Relaxed surfaces of Ba3Y4O9 (P6322)

Miller indices refer to the conventional cell with roughly a = 6.1 Å, c = 17.0 Å. A slab's termination, or an adsorbate's site, needn't be the most stable one. Unless it was free, the lattice is the bulk crystal's, which may come from another functional.

A (10-12) slab (18 Ba, 54 O and 24 Y atoms), relaxed in r2SCAN with the first 38 atoms held:
96
Lattice="6.0928 0 0 0 19.9812 0 0 0 29.2417" pbc="T T F"
O 3.505 0.571 12.341
Ba 0 7.204 12.381
O 3.446 7.204 12.381
O 3.505 13.837 12.42
Ba 3.046 17.194 12.381
O 5.693 17.194 12.381
Ba 0 14.397 12.712
O 4.757 10.294 12.771
Y 3.046 11.735 13.127
Y 3.046 5.215 13.215
O 1.794 9.875 13.445
O 2.588 2.968 13.832
Ba 0 3.478 14.206
O 1.323 5.993 14.327
O 1.336 12.691 14.262
O 1.723 15.984 14.327
O 1.252 19.33 14.306
Y 0 17.326 14.533
Y 3.046 0.815 14.621
Y 0 10.806 14.621
Y 3.046 14.276 14.708
O 4.37 5.628 14.915
O 4.298 12.272 14.936
O 4.77 15.618 14.915
Ba 3.046 8.143 15.036
O 4.382 18.911 14.98
O 5.634 8.653 15.41
O 4.841 1.746 15.797
Y 0 6.406 16.027
Y 0 19.867 16.114
O 1.71 1.327 16.471
Ba 3.046 17.205 16.53
O 0.458 17.766 16.821
O 0.4 4.417 16.861
Ba 3.046 4.417 16.861
O 0.458 11.05 16.901
Ba 0 14.408 16.861
O 2.646 14.408 16.861
Ba 0.153 19.233 7.601
O 2.575 19.488 7.712
O 0.349 16.712 8.003
O 2.297 14.016 8.214
Ba 3.027 16.791 8.234
Y 0.313 14.506 8.709
Y 0.066 7.622 8.805
O 5.855 5.611 9.093
O 5.303 12.857 9.623
Y 3.084 0.123 9.676
O 4.88 18.88 9.744
O 4.366 2.24 9.884
Ba 3.2 5.928 9.929
O 4.66 8.438 9.909
O 4.492 15.57 9.925
O 1.549 8.127 10.131
Y 3.289 13.723 10.151
Y 6.054 3.585 10.257
Y 0.019 17.088 10.266
O 1.785 18.47 10.406
O 1.327 1.835 10.452
O 1.338 15.214 10.524
Ba 0.072 10.904 10.607
O 2.612 11.325 10.929
O 1.731 4.586 11.4
Y 3.128 9.203 11.419
Y 3.035 2.566 11.612
Ba 0.023 0.001 11.941
O 4.71 4.301 11.882
O 1.694 7.351 17.287
Ba 3.077 11.65 17.296
Y 6.069 8.915 17.601
Y 0.014 2.436 17.747
O 4.806 7.031 17.847
O 5.642 0.274 18.37
O 4.391 9.793 18.678
Ba 3.055 0.715 18.836
O 4.441 3.504 18.783
O 4.259 16.551 18.752
O 4.752 13.117 18.923
Y 2.994 7.952 18.972
Y 0.07 17.89 19.013
Y 0.069 11.425 19.114
Y 2.991 14.514 19.138
O 1.322 9.453 19.243
O 1.379 2.993 19.438
Ba 0.123 5.514 19.388
O 1.503 12.924 19.434
O 1.317 16.078 19.445
O 1.805 18.892 19.993
O 2.715 5.989 20.062
Y 3.113 3.738 20.42
Y 3.193 17.275 20.547
O 4.956 18.443 20.827
Ba 6.001 14.644 20.927
Ba 5.988 0.672 21.174
O 3.56 15.206 21.188
O 3.838 1.973 21.265

A (10-10) slab (12 Ba, 36 O and 16 Y atoms), relaxed in r2SCAN with the first 28 atoms held:
64
Lattice="6.0928 0 0 0 16.9671 0 0 0 26.353" pbc="T T F"
Ba 0 2.2 11.418
O 3.505 2.83 11.369
O 2.588 5.653 11.369
Ba 0 6.283 11.418
Y 0 9.732 11.418
Y 0 12.725 11.418
Y 0 15.719 11.418
O 1.71 11.314 11.876
O 4.382 14.137 11.876
O 4.841 11.314 12.67
O 1.252 14.137 12.67
Ba 3.046 0 13.177
O 5.693 0 13.177
Y 3.046 4.242 13.177
O 0.4 8.484 13.177
Ba 3.046 8.484 13.177
Y 3.046 12.725 13.177
O 1.252 2.83 13.683
O 4.841 5.653 13.683
O 4.382 2.83 14.477
O 1.71 5.653 14.477
Y 0 1.248 14.935
Y 0 4.242 14.935
Y 0 7.235 14.935
Ba 0 10.684 14.935
Ba 0 14.767 14.935
O 2.588 11.314 14.984
O 3.505 14.137 14.984
O 2.579 16.531 8.008
Ba 0.129 16.44 8.07
Y 0.018 4.194 8.225
O 4.442 2.764 8.486
O 1.711 5.554 8.603
O 1.328 2.743 9.16
O 4.782 5.5 9.304
Y 3.071 1.093 9.414
Y 3.075 4.092 9.651
O 0.465 14.378 9.697
Ba 3.008 14.682 9.729
Y 2.968 7.073 9.767
Ba 3.096 10.621 9.854
O 5.468 11.253 9.912
O 4.79 16.93 10.139
O 1.545 8.53 10.339
O 4.384 8.416 10.824
O 1.756 16.964 10.861
O 4.337 8.48 15.492
O 1.709 16.9 15.529
O 4.548 0.047 16.014
O 1.303 8.446 16.214
O 0.625 2.769 16.441
Ba 2.997 2.137 16.499
Ba 3.084 6.198 16.624
Y 3.125 15.556 16.586
O 5.628 5.894 16.656
Y 3.018 12.576 16.702
Y 3.022 9.577 16.939
O 1.311 13.984 17.049
O 4.765 11.226 17.193
O 4.381 14.038 17.75
O 1.651 11.247 17.867
Y 6.075 12.678 18.128
O 3.514 8.048 18.345
Ba 5.963 7.956 18.283

A (10-12) slab (18 Ba, 54 O and 24 Y atoms), relaxed in r2SCAN with the first 50 atoms held:
96
Lattice="6.0928 0 0 0 19.9812 0 0 0 31.1879" pbc="T T F"
O 3.505 0.571 12.341
Ba 0 7.204 12.381
O 3.446 7.204 12.381
O 3.505 13.837 12.42
Ba 3.046 17.194 12.381
O 5.693 17.194 12.381
Ba 0 14.397 12.712
O 4.757 10.294 12.771
Y 3.046 11.735 13.127
Y 3.046 5.215 13.215
O 1.794 9.875 13.445
O 2.588 2.968 13.832
Ba 0 3.478 14.206
O 1.323 5.993 14.327
O 1.336 12.691 14.262
O 1.723 15.984 14.327
O 1.252 19.33 14.306
Y 0 17.326 14.533
Y 3.046 0.815 14.621
Y 0 10.806 14.621
Y 3.046 14.276 14.708
O 4.37 5.628 14.915
O 4.298 12.272 14.936
O 4.77 15.618 14.915
Ba 3.046 8.143 15.036
O 4.382 18.911 14.98
O 5.634 8.653 15.41
O 4.841 1.746 15.797
Y 0 6.406 16.027
Y 0 19.867 16.114
O 1.71 1.327 16.471
Ba 3.046 17.205 16.53
O 0.458 17.766 16.821
O 0.4 4.417 16.861
Ba 3.046 4.417 16.861
O 0.458 11.05 16.901
Ba 0 14.408 16.861
O 2.646 14.408 16.861
Ba 3.046 11.61 17.193
O 1.71 7.507 17.252
Y 0 8.948 17.608
Y 0 2.428 17.695
O 4.841 7.088 17.926
O 5.634 0.181 18.312
Ba 3.046 0.691 18.686
O 4.382 9.904 18.742
O 4.37 3.207 18.807
O 4.77 13.197 18.807
O 4.298 16.544 18.786
Y 3.046 14.539 19.014
Ba 0.115 19.232 7.594
O 2.541 19.479 7.739
O 0.367 16.705 7.977
Ba 2.985 16.916 8.317
O 1.83 13.145 8.485
Y 0.175 14.41 8.729
Ba 0.581 10.914 9.47
O 5.103 12.808 9.496
Y 3.055 0.127 9.707
O 4.823 18.803 9.738
O 4.418 2.064 9.947
O 4.434 15.533 9.876
Y 3.184 13.551 10.184
Y 6.08 17.022 10.231
O 1.334 1.717 10.429
Y 6.077 3.404 10.405
O 1.769 18.416 10.415
O 1.317 15.188 10.454
O 1.102 8.588 10.603
O 2.549 11.397 10.983
Y 3.027 2.592 11.614
O 1.564 4.369 11.587
Y 2.848 9.182 11.575
Ba 6.062 19.946 11.877
O 4.749 4.042 12.043
Y 2.999 8.045 18.958
Y 0.054 11.459 19.048
Y 6.068 17.931 19.026
O 1.324 9.482 19.291
Ba 0.113 5.565 19.364
O 1.49 13.001 19.373
O 1.291 3.001 19.47
O 1.325 16.248 19.632
O 2.704 5.89 19.983
O 1.8 19.142 20.323
Y 3.024 3.712 20.389
Y 3.1 17.103 20.774
Ba 5.906 1.126 20.942
Ba 6.066 14.486 20.866
O 4.792 18.636 21.011
O 3.691 15.076 21.152
O 3.439 1.843 21.44
Y 2.695 19.843 22.214
O 2.51 17.776 22.83
O 0.789 0.217 23.045
Ba 0.02 17.96 23.156

A (10-14) slab (24 Ba, 72 O and 32 Y atoms), relaxed in r2SCAN with the first 52 atoms held:
128
Lattice="6.0928 0 0 0 27.0804 0 0 0 29.7079" pbc="T T F"
O 4.298 12.009 12.338
Ba 0 3.769 12.508
Ba 3.046 24.179 12.632
O 1.336 11.39 12.836
Y 0 22.211 12.992
Ba 3.046 6.518 13.121
O 5.693 6.518 13.121
Y 0 13.288 13.121
O 5.634 15.581 13.089
O 0.4 20.058 13.121
Ba 3.046 20.058 13.121
Y 0 26.829 13.121
Y 0 17.905 13.25
O 5.634 24.536 13.153
O 1.336 1.646 13.406
Ba 3.046 15.938 13.61
Ba 0 9.268 13.734
O 4.298 1.027 13.903
O 3.505 9.7 14.194
Y 3.046 11.918 14.223
Y 3.046 2.994 14.352
O 1.794 13.778 14.538
O 1.71 22.845 14.512
O 1.723 4.732 14.557
O 4.37 18.272 14.557
O 4.77 4.192 14.991
O 4.757 13.159 15.036
O 1.323 17.732 14.991
O 4.841 22.227 15.009
Y 0 5.93 15.196
Y 0 24.087 15.325
O 0.458 26.304 15.353
O 1.252 7.897 15.644
Ba 3.046 26.737 15.814
Ba 0 20.066 15.938
O 4.382 7.278 16.142
Y 3.046 18.099 16.298
Ba 0 2.406 16.427
O 2.646 2.406 16.427
Y 3.046 9.176 16.427
O 2.588 11.469 16.395
Ba 0 15.946 16.427
O 3.446 15.946 16.427
Y 3.046 22.716 16.427
O 2.588 20.423 16.459
Y 3.046 13.793 16.556
O 4.382 24.614 16.712
Ba 0 11.826 16.916
Ba 3.046 5.155 17.04
O 1.252 23.995 17.209
O 0.458 5.588 17.5
Y 0 7.805 17.529
Ba 0.684 1.675 8.224
O 1.92 3.988 8.174
O 1.02 26.205 8.622
Y 0.261 5.111 8.849
O 0.568 7.357 8.849
Ba 2.96 7.825 9.15
O 5.232 3.307 9.256
O 0.86 17.275 9.395
O 3.449 24.137 9.699
Y 2.797 26.287 9.666
O 2.883 19.865 9.786
O 2.65 1.457 9.863
Y 3.243 3.887 9.941
O 2.582 10.796 9.856
O 4.374 5.908 10.15
O 3.864 15.63 10.074
Ba 0.057 19.595 10.126
Y 3.003 22.022 10.062
Y 2.881 17.605 10.16
Ba 5.963 24.693 10.232
Ba 0.077 10.983 10.252
Ba 2.95 13.336 10.345
Y 5.877 15.943 10.741
O 1.316 5.254 10.751
Y 6.077 7.158 11.008
O 0.505 13.777 10.96
O 1.291 22.411 11.215
O 4.901 9.031 11.289
O 4.828 17.961 11.41
O 4.597 26.646 11.371
O 1.771 8.331 11.695
O 4.294 21.952 11.744
O 1.728 26.246 11.696
Y 3.071 10.035 11.827
Y 3.058 1.091 11.991
O 1.818 17.544 12.023
O 3.473 3.313 12.149
Y 0.031 25.993 17.648
O 4.768 0.524 17.949
O 4.772 9.781 17.88
O 4.723 18.543 17.884
O 1.392 14.252 18.031
O 1.52 9.375 18.229
O 1.747 18.093 18.285
O 1.77 27.034 18.299
O 4.396 13.782 18.369
Y 3.005 1.8 18.528
Y 3.033 19.934 18.629
O 3.409 22.221 18.782
O 4.44 3.57 18.908
Ba 3.157 16.11 19.145
Ba 0.056 22.415 19.138
Ba 2.911 11.286 19.309
Ba 3.099 25.087 19.28
O 1.4 3.13 19.384
Y 6.075 14.037 19.589
Y 6.057 18.519 19.617
Y 0.22 5.114 19.682
O 5.684 7.47 19.706
Y 5.845 9.715 19.859
O 0.366 11.933 19.851
O 5.774 25.326 19.881
O 5.75 16.293 19.975
O 1.413 20.375 20.041
Ba 5.959 1.371 20.27
O 4.437 19.993 20.339
O 2.171 5.635 20.499
O 3.505 1.537 20.782
Y 3.296 3.811 20.764
O 4.069 9.82 20.941
Y 3.14 21.763 20.964
O 1.7 23.455 21.124
O 4.972 4.917 21.445
Ba 3.766 7.27 21.401
O 4.752 23.059 21.542
Y 0.046 24.515 21.724

A (10-13) slab (18 Ba, 54 O and 24 Y atoms), relaxed in r2SCAN with the first 36 atoms held:
96
Lattice="6.0928 0 0 3.0464 23.2047 0 0 0 27.2555" pbc="T T F"
Y 3.046 8.316 11.577
O 7.345 14.282 11.639
Y 6.093 16.293 11.803
O 4.77 18.042 11.758
O 3.446 6.203 12.011
Ba 6.093 6.203 12.011
Y 3.046 19.318 12.22
O 7.816 17.569 12.265
Y 3.046 4.09 12.446
O 4.298 21.329 12.384
O 2.588 1.767 12.617
O 4.757 9.16 12.991
O 7.429 20.788 12.964
Y 6.093 22.707 12.976
Ba 6.093 2.195 13.082
O 3.505 12.703 13.331
O 1.794 8.618 13.572
Y 3.046 10.505 13.619
O 1.323 4.64 13.687
Ba 6.093 13.197 13.726
Ba 3.046 16.006 13.94
O 5.693 16.006 13.94
O 4.37 4.167 14.194
Ba 6.093 18.814 14.155
O 4.841 0.188 14.309
Y 3.046 21.507 14.262
O 3.505 19.308 14.55
Ba 3.046 6.612 14.798
Y 6.093 9.305 14.905
O 7.429 11.224 14.917
O 4.757 22.852 14.89
O 5.634 7.04 15.264
Y 6.093 4.716 15.435
O 4.298 10.682 15.497
O 7.816 14.442 15.616
Y 3.046 12.693 15.661
Y 3.078 20.155 8
O 7.789 21.613 7.97
O 6.874 9.459 8.136
Y 6.175 22.995 8.358
O 5.779 5.272 8.506
Ba 2.926 10.727 8.543
O 4.733 21.275 8.468
Y 6.167 7.579 8.649
O 4.493 1.555 8.766
O 1.46 1.287 9.025
Y 6.079 3.202 9.225
O 1.945 12.881 9.239
Ba 3.189 5.663 9.352
O 6.586 16.155 9.514
O 4.439 8.084 9.785
Y 6.254 13.949 9.76
O 2.687 19.542 9.922
O 4.893 12.234 10.004
Ba 2.95 16.558 9.973
Ba 3.084 22.676 10.218
O 1.411 7.468 10.288
Y 3.049 1.937 10.407
O 1.752 3.782 10.486
Ba 6.096 19.985 10.532
O 6.436 22.833 10.58
Ba 6.081 10.22 10.827
O 4.709 3.437 10.925
O 4.404 14.868 11.098
Y 3.142 13.022 11.164
O 2.6 10.564 11.313
O 0.35 2.516 15.705
Ba 3.036 2.663 15.854
O 4.883 13.772 16.017
Y 6.024 15.674 16.107
O 7.307 17.675 16.103
O 8.656 21.447 16.43
Y 6.144 0.492 16.468
O 1.847 5.075 16.636
O 4.306 17.035 16.589
Y 3.234 18.96 16.794
Ba 6.134 21.845 16.899
O 6.581 9.136 17.115
O 4.825 4.936 17.276
Ba 6.15 12.084 17.418
O 5.223 19.718 17.451
Y 5.852 7.074 17.625
Ba 2.925 9.711 17.628
O 2.556 12.213 17.735
O 4.494 1.116 17.813
O 1.539 0.871 18.085
Ba 2.89 15.558 18.119
Y 6.375 17.965 18.076
O 3.846 7.456 18.232
O 6.444 15.774 18.285
Y 2.889 5.528 18.461
O 8.369 18.283 18.637
Ba 6.166 3.56 18.752
O 0.869 5.965 19.141
Y 3.1 1.402 19.278
O 3.01 3.428 19.369

A (11-20) slab (24 Ba, 72 O and 32 Y atoms), relaxed in r2SCAN with the first 52 atoms held:
128
Lattice="10.553 0 0 0 16.9671 0 0 0 27.6111" pbc="T T F"
O 1.807 5.653 11.824
O 8.746 11.314 11.824
O 5.277 0 11.882
Ba 0 0 12.282
Y 3.518 1.248 12.282
Ba 7.035 2.2 12.282
Y 0 4.242 12.282
Y 3.518 4.242 12.282
Ba 7.035 6.283 12.282
Y 3.518 7.235 12.282
Ba 0 8.484 12.282
Y 7.035 9.732 12.282
Ba 3.518 10.684 12.282
Y 0 12.725 12.282
Y 7.035 12.725 12.282
Ba 3.518 14.767 12.282
Y 7.035 15.719 12.282
O 1.807 2.83 12.741
O 5.277 8.484 12.682
O 8.746 14.137 12.741
O 4.77 2.83 13.534
O 5.783 14.137 13.534
O 9.252 2.83 13.618
O 2.292 8.484 13.606
O 8.261 8.484 13.606
O 1.301 14.137 13.618
O 2.985 0 14.006
O 7.568 0 14.006
O 3.976 5.653 13.993
O 6.577 11.314 13.993
O 10.046 5.653 14.077
O 0.507 11.314 14.077
O 0 0 14.929
O 7.084 5.653 14.87
O 3.469 11.314 14.87
Ba 5.277 0 15.329
Y 8.794 1.248 15.329
Ba 1.759 2.2 15.329
Y 5.277 4.242 15.329
Y 8.794 4.242 15.329
Ba 1.759 6.283 15.329
Y 8.794 7.235 15.329
Ba 5.277 8.484 15.329
Y 1.759 9.732 15.329
Ba 8.794 10.684 15.329
Y 1.759 12.725 15.329
Y 5.277 12.725 15.329
Ba 8.794 14.767 15.329
Y 1.759 15.719 15.329
O 0 8.484 15.729
O 7.084 2.83 15.787
O 3.469 14.137 15.787
O 3.025 0.353 8.216
O 9.896 5.676 8.182
O 0.657 11.291 8.182
O 7.528 16.614 8.216
O 3.45 4.57 8.364
O 7.103 12.397 8.364
Ba 2.007 2.412 8.937
Ba 8.546 14.555 8.937
O 0 0 9.036
Ba 5.277 0 9.193
Y 8.713 1.028 9.245
O 6.981 5.862 9.155
Ba 1.675 6.082 9.212
Ba 8.878 10.885 9.212
O 3.572 11.105 9.155
Y 1.84 15.939 9.245
Y 8.702 4.307 9.313
Y 8.834 7.195 9.306
Ba 5.277 8.484 9.341
Y 1.719 9.772 9.306
Y 1.851 12.66 9.313
Y 5.251 4.321 9.394
Y 5.302 12.646 9.394
O 7.093 2.79 9.457
O 3.46 14.177 9.457
O 0 8.484 9.62
O 10.07 2.983 10.336
O 0.483 13.985 10.336
O 3.017 8.278 10.368
O 7.536 8.689 10.368
O 4.129 2.779 10.662
O 6.424 14.188 10.662
O 9.226 5.745 10.992
O 1.327 11.222 10.992
O 8.259 0.144 11.118
O 4.774 5.681 11.106
O 5.779 11.286 11.106
O 2.294 16.823 11.118
O 10.051 2.803 16.505
O 2.982 8.339 16.493
O 7.571 8.628 16.493
O 0.502 14.165 16.505
O 3.949 2.738 16.619
O 6.604 14.229 16.619
O 9.406 5.705 16.949
O 1.147 11.263 16.949
O 8.294 0.206 17.243
O 2.259 16.761 17.243
O 4.793 5.501 17.275
O 5.76 11.466 17.275
O 5.277 0 17.991
Y 10.527 4.163 18.217
O 1.816 5.693 18.154
O 8.737 11.274 18.154
Y 0.026 12.804 18.217
Ba 0 0 18.271
Y 3.557 1.288 18.305
Y 3.426 4.176 18.298
Y 7.127 12.791 18.298
Y 6.996 15.679 18.305
Ba 6.952 2.401 18.399
Y 3.436 7.455 18.367
Ba 0 8.484 18.418
Y 7.117 9.512 18.367
Ba 3.601 14.566 18.399
O 1.704 2.622 18.456
O 8.849 14.345 18.456
O 5.277 8.484 18.575
Ba 7.283 6.071 18.674
Ba 3.27 10.896 18.674
O 8.726 3.913 19.247
O 1.827 13.054 19.247
O 4.619 2.807 19.429
O 8.302 8.131 19.395
O 2.251 8.837 19.395
O 5.934 14.16 19.429
